Relaxed structures: CaYRh4Ge4

In CaYRh4Ge4, one Rh atom in 12 was replaced by Co or Ir. All runs used one cell of 30 atoms, in which the atoms and the lattice relaxed.

CaYRh4Ge4 (Cmmm), relaxed in r2SCAN (our DFT code):
{"group": "Cmmm", "cell": {"a": 5.838, "b": 5.84, "c": 10.329}, "sites": [["Ca", "2a", 0, 0, 0], ["Ge", "4k", 0, 0, 0.3778], ["Ge", "4l", 0, 0.5, 0.1261], ["Rh", "8m", 0.25, 0.25, 0.2529], ["Y", "2c", 0, 0.5, 0.5]]}

CaYRh4Ge4 (Cmmm), relaxed in PBEsol (our DFT code):
{"group": "Cmmm", "cell": {"a": 5.797, "b": 5.798, "c": 10.289}, "sites": [["Ca", "2a", 0, 0, 0], ["Ge", "4k", 0, 0, 0.3785], ["Ge", "4l", 0, 0.5, 0.125], ["Rh", "8m", 0.25, 0.25, 0.2528], ["Y", "2c", 0, 0.5, 0.5]]}

CaYRh4Ge4 (started in Cmmm), relaxed in BEEF-vdW (VASP):
{"group": "P4/mmm", "cell": {"a": 4.178, "c": 10.433}, "sites": [["Ca", "1a", 0, 0, 0], ["Ge", "2g", 0, 0, 0.3789], ["Ge", "2h", 0.5, 0.5, 0.1259], ["Rh", "4i", 0, 0.5, 0.2535], ["Y", "1d", 0.5, 0.5, 0.5]]}

CaYRh4Ge4 (Cmmm), relaxed in r2SCAN+rVV10 (our DFT code):
{"group": "Cmmm", "cell": {"a": 5.817, "b": 5.818, "c": 10.294}, "sites": [["Ca", "2a", 0, 0, 0], ["Ge", "4k", 0, 0, 0.3781], ["Ge", "4l", 0, 0.5, 0.1254], ["Rh", "8m", 0.25, 0.25, 0.2527], ["Y", "2c", 0, 0.5, 0.5]]}

CaYRh4Ge4 (Cmmm), relaxed in HSE06 (our DFT code):
{"group": "Cmmm", "cell": {"a": 5.827, "b": 5.828, "c": 10.3}, "sites": [["Ca", "2a", 0, 0, 0], ["Ge", "4k", 0, 0, 0.3771], ["Ge", "4l", 0, 0.5, 0.1269], ["Rh", "8m", 0.25, 0.25, 0.2529], ["Y", "2c", 0, 0.5, 0.5]]}

Co substituting for Rh in CaYRh4Ge4 (Cmmm), 1 in 12, relaxed in r2SCAN (our DFT code):
30
Lattice="4.1142 4.1166 0 -4.1138 8.2328 0 0 0 10.3101" pbc="T T T"
Ca 0.008 4.127 0.009
Ca 0 8.233 0.022
Ca -0.008 12.339 0.009
Ge 1.983 2.062 1.324
Ge -2.057 6.175 1.31
Ge 2.131 6.171 1.324
Co 0 2.058 2.613
Rh -2.047 4.106 2.607
Rh 2.057 4.117 2.606
Rh 0.015 6.159 2.61
Rh -2.067 8.243 2.607
Rh -0.015 10.307 2.61
Ge -0.004 0.072 3.873
Ge 0.004 4.044 3.873
Ge 0 8.233 3.886
Y 2.058 2.067 5.139
Y -2.057 6.175 5.134
Y 2.056 6.166 5.139
Ge 0 0 6.405
Ge 0 4.116 6.405
Ge 0 8.233 6.407
Rh 0 2.058 7.701
Rh -2.056 4.116 7.702
Rh 2.057 4.117 7.705
Rh 0.003 6.175 7.703
Rh -2.058 8.233 7.702
Rh -0.003 10.291 7.703
Ge 2.052 2.056 9.022
Ge -2.057 6.175 9.014
Ge 2.062 6.177 9.022

Co substituting for Rh in CaYRh4Ge4 (Cmmm), 1 in 12, relaxed in PBEsol (our DFT code):
30
Lattice="4.0859 4.0881 0 -4.0849 8.1752 0 0 0 10.2668" pbc="T T T"
Ca 0.009 4.1 0.007
Ca 0.001 8.175 0.021
Ca -0.007 12.251 0.007
Ge 1.969 2.047 1.309
Ge -2.042 6.131 1.292
Ge 2.118 6.129 1.309
Co 0 2.044 2.601
Rh -2.034 4.079 2.594
Rh 2.043 4.088 2.593
Rh 0.016 6.115 2.598
Rh -2.051 8.184 2.594
Rh -0.015 10.236 2.598
Ge -0.003 0.074 3.862
Ge 0.004 4.013 3.862
Ge 0.001 8.175 3.877
Y 2.047 2.053 5.12
Y -2.042 6.131 5.114
Y 2.039 6.123 5.12
Ge 0 0 6.369
Ge 0 4.087 6.369
Ge 0.001 8.175 6.374
Rh 0 2.044 7.669
Rh -2.041 4.087 7.671
Rh 2.043 4.088 7.674
Rh 0.004 6.131 7.672
Rh -2.043 8.176 7.671
Rh -0.003 10.22 7.672
Ge 2.038 2.042 8.997
Ge -2.042 6.131 8.988
Ge 2.049 6.134 8.997

Co substituting for Rh in CaYRh4Ge4 (Cmmm), 1 in 12, relaxed in BEEF-vdW (VASP):
30
Lattice="4.1642 4.1669 0 -4.1621 8.3317 0 0 0 10.4132" pbc="T T T"
Ca 0.01 4.179 0.008
Ca 0.001 8.332 0.023
Ca -0.007 12.486 0.008
Ge 2.004 2.087 1.337
Ge -2.081 6.249 1.32
Ge 2.161 6.246 1.337
Co 0 2.083 2.647
Rh -2.072 4.157 2.638
Rh 2.082 4.167 2.638
Rh 0.018 6.232 2.643
Rh -2.09 8.341 2.638
Rh -0.015 10.433 2.643
Ge -0.004 0.077 3.923
Ge 0.005 4.089 3.923
Ge 0.001 8.332 3.935
Y 2.084 2.093 5.191
Y -2.081 6.249 5.186
Y 2.081 6.24 5.191
Ge 0 0 6.456
Ge 0 4.167 6.456
Ge 0.001 8.332 6.46
Rh 0 2.083 7.77
Rh -2.08 4.165 7.772
Rh 2.082 4.167 7.776
Rh 0.005 6.249 7.774
Rh -2.082 8.333 7.772
Rh -0.002 10.415 7.774
Ge 2.077 2.081 9.115
Ge -2.081 6.249 9.106
Ge 2.088 6.252 9.115

Co substituting for Rh in CaYRh4Ge4 (Cmmm), 1 in 12, relaxed in r2SCAN+rVV10 (our DFT code):
30
Lattice="4.0989 4.1013 0 -4.0987 8.2024 0 0 0 10.2755" pbc="T T T"
Ca 0.008 4.112 0.009
Ca 0 8.203 0.021
Ca -0.008 12.293 0.009
Ge 1.976 2.054 1.313
Ge 2.123 6.149 1.313
Ge -2.049 6.152 1.298
Co 0 2.051 2.602
Rh -2.039 4.091 2.596
Rh 2.049 4.101 2.595
Rh 0.015 6.136 2.599
Rh -2.06 8.213 2.596
Rh -0.015 10.269 2.599
Ge -0.004 0.072 3.863
Ge 0.004 4.029 3.863
Ge 0 8.203 3.876
Y 2.052 2.06 5.123
Y 2.047 6.143 5.123
Y -2.049 6.152 5.117
Ge 0.001 0 6.38
Ge 0 4.101 6.38
Ge 0 8.203 6.383
Rh 0 2.051 7.677
Rh -2.048 4.101 7.678
Rh 2.049 4.101 7.681
Rh 0.003 6.152 7.68
Rh -2.05 8.203 7.678
Rh -0.003 10.253 7.68
Ge 2.044 2.048 8.999
Ge -2.049 6.152 8.992
Ge 2.055 6.154 8.999

Co substituting for Rh in CaYRh4Ge4 (Cmmm), 1 in 12, relaxed in HSE06 (our DFT code):
30
Lattice="4.1067 4.1093 0 -4.1074 8.2194 0 0 0 10.2773" pbc="T T T"
Ca 0.008 4.117 0.013
Ca 4.099 4.102 0.013
Ca 0 8.219 0.022
Ge 1.986 2.06 1.325
Ge -2.054 6.164 1.313
Ge 2.121 6.159 1.325
Co 0 2.055 2.607
Rh -2.042 4.097 2.599
Rh 2.053 4.109 2.6
Rh 0.013 6.15 2.601
Rh -2.065 8.231 2.599
Rh -0.014 10.288 2.601
Ge -0.004 0.063 3.855
Ge 0.004 4.046 3.855
Ge 0 8.219 3.866
Y 2.05 2.063 5.118
Y -2.054 6.164 5.119
Y 2.057 6.156 5.118
Ge 0 4.112 6.395
Ge 0 8.219 6.394
Ge -0.001 12.326 6.395
Rh 0 2.055 7.675
Rh -2.053 4.109 7.676
Rh 2.053 4.109 7.679
Rh 0.003 6.166 7.68
Rh -2.055 8.22 7.676
Rh -0.004 10.272 7.68
Ge 2.048 2.053 8.984
Ge -2.054 6.164 8.977
Ge 2.058 6.166 8.984

Ir substituting for Rh in CaYRh4Ge4 (Cmmm), 1 in 12, relaxed in r2SCAN (our DFT code):
30
Lattice="4.1279 4.1311 0 -4.1294 8.2636 0 0 0 10.3286" pbc="T T T"
Ca -0.001 0.002 0.004
Ca 0 4.13 0.004
Ge 2.062 2.064 1.299
Ge -2.065 6.198 1.297
Ge 2.065 6.199 1.299
Ir 0 2.066 2.626
Rh -2.067 4.136 2.611
Rh 2.064 4.131 2.613
Rh -0.003 6.203 2.609
Rh -2.063 8.259 2.611
Rh 0.001 10.323 2.609
Ge -0.002 4.145 3.905
Ge -0.001 8.263 3.906
Ge 0 12.382 3.905
Y 2.058 2.064 5.158
Y -2.065 6.198 5.168
Y 2.07 6.199 5.158
Ge 0 0.002 6.429
Ge 0 4.13 6.429
Ge -0.001 8.263 6.426
Rh 0 2.066 7.716
Rh 2.064 4.131 7.718
Rh 0 6.196 7.714
Rh -2.064 8.264 7.718
Rh 2.062 8.263 7.718
Rh -0.002 10.33 7.714
Ge 2.063 2.066 9.025
Ge -2.065 6.198 9.025
Ge 2.065 6.197 9.025
Ca -0.001 8.263 10.327

Ir substituting for Rh in CaYRh4Ge4 (Cmmm), 1 in 12, relaxed in PBEsol (our DFT code):
30
Lattice="4.0989 4.1019 0 -4.0999 8.2047 0 0 0 10.2905" pbc="T T T"
Ca -0.001 0.002 0.004
Ca 0 4.1 0.004
Ge -2.05 6.153 1.282
Ge 2.048 6.155 1.281
Ge -2.049 10.254 1.281
Ir 0 2.051 2.614
Rh -2.051 4.106 2.6
Rh 2.049 4.102 2.602
Rh -0.002 6.159 2.598
Rh -2.049 8.201 2.6
Rh 0.001 10.25 2.598
Ge -0.001 4.118 3.9
Ge -0.001 8.204 3.898
Ge 0 12.291 3.9
Y 2.043 2.049 5.139
Y -2.05 6.153 5.149
Y 2.056 6.155 5.139
Ge 0 0.001 6.399
Ge 0 4.101 6.399
Ge -0.001 8.204 6.395
Rh 0 2.051 7.689
Rh 2.049 4.102 7.69
Rh 0 6.152 7.687
Rh -2.049 8.205 7.691
Rh 2.048 8.204 7.691
Rh -0.002 10.256 7.687
Ge 2.049 2.051 9.002
Ge -2.05 6.153 9.003
Ge 2.05 6.153 9.002
Ca -0.001 8.204 10.289

Ir substituting for Rh in CaYRh4Ge4 (Cmmm), 1 in 12, relaxed in BEEF-vdW (VASP):
30
Lattice="4.1762 4.1796 0 -4.1765 8.3595 0 0 0 10.4337" pbc="T T T"
Ca -0.001 0.002 0.005
Ca 0.001 4.177 0.005
Ge 2.086 2.088 1.31
Ge -2.088 6.27 1.308
Ge 2.09 6.271 1.31
Rh -2.089 4.183 2.643
Rh 2.088 4.18 2.646
Rh -0.002 6.276 2.641
Rh -2.087 8.356 2.643
Rh 0.002 10.443 2.641
Ir 0 2.09 2.659
Ge -0.002 4.192 3.956
Ge 0 8.359 3.956
Ge 0.001 12.526 3.956
Y 2.081 2.088 5.21
Y -2.088 6.27 5.22
Y 2.095 6.271 5.21
Ge 0 0.003 6.483
Ge 0 4.177 6.483
Ge 0 8.359 6.48
Rh 0 2.09 7.79
Rh 2.088 4.18 7.79
Rh 0.001 6.268 7.786
Rh -2.087 8.36 7.791
Rh 2.087 8.359 7.791
Rh -0.001 10.451 7.786
Ge 2.087 2.091 9.119
Ge -2.088 6.27 9.119
Ge 2.089 6.269 9.119
Ca 0 8.359 10.432

Ir substituting for Rh in CaYRh4Ge4 (Cmmm), 1 in 12, relaxed in r2SCAN+rVV10 (our DFT code):
30
Lattice="4.1127 4.1158 0 -4.1141 8.2329 0 0 0 10.2941" pbc="T T T"
Ca -0.001 0.002 0.004
Ca 0 4.114 0.004
Ge 2.055 2.056 1.287
Ge -2.057 6.175 1.286
Ge 2.057 6.176 1.287
Ir 0 2.058 2.615
Rh -2.059 4.121 2.6
Rh 2.056 4.116 2.602
Rh -0.003 6.18 2.598
Rh -2.056 8.229 2.6
Rh 0.001 10.285 2.598
Ge -0.002 4.13 3.896
Ge -0.001 8.232 3.896
Ge 0 12.335 3.896
Y 2.05 2.056 5.141
Y 2.062 6.176 5.141
Y -2.057 6.175 5.15
Ge 0 0.002 6.405
Ge 0 4.115 6.405
Ge -0.001 8.232 6.401
Rh 0 2.058 7.692
Rh 2.056 4.116 7.694
Rh 0 6.173 7.69
Rh -2.057 8.233 7.694
Rh 2.055 8.232 7.694
Rh -0.002 10.292 7.69
Ge 2.055 2.058 9.002
Ge -2.057 6.175 9.002
Ge 2.057 6.174 9.002
Ca -0.001 8.232 10.292

Ir substituting for Rh in CaYRh4Ge4 (Cmmm), 1 in 12, relaxed in HSE06 (our DFT code):
30
Lattice="4.1199 4.1235 0 -4.1215 8.2486 0 0 0 10.299" pbc="T T T"
Ca -0.001 0.002 0.004
Ca 0 4.122 0.004
Ge 2.058 2.06 1.301
Ge -2.061 6.186 1.303
Ge 2.062 6.188 1.301
Ir 0 2.062 2.619
Rh -2.063 4.128 2.604
Rh 2.06 4.124 2.607
Rh -0.002 6.191 2.602
Rh -2.059 8.245 2.604
Rh 0 10.305 2.602
Ge -0.002 4.136 3.887
Ge -0.001 8.248 3.886
Ge 0 12.36 3.887
Y 2.053 2.06 5.143
Y 2.066 6.187 5.143
Y -2.061 6.186 5.152
Ge 0 0.001 6.419
Ge -0.001 4.123 6.419
Ge -0.001 8.248 6.414
Rh 0 2.062 7.693
Rh 2.06 4.124 7.694
Rh 0 6.185 7.691
Rh -2.06 8.249 7.695
Rh 2.058 8.248 7.695
Rh -0.002 10.311 7.691
Ge 2.059 2.063 8.992
Ge -2.061 6.186 8.992
Ge 2.06 6.185 8.992
Ca -0.001 8.248 10.298
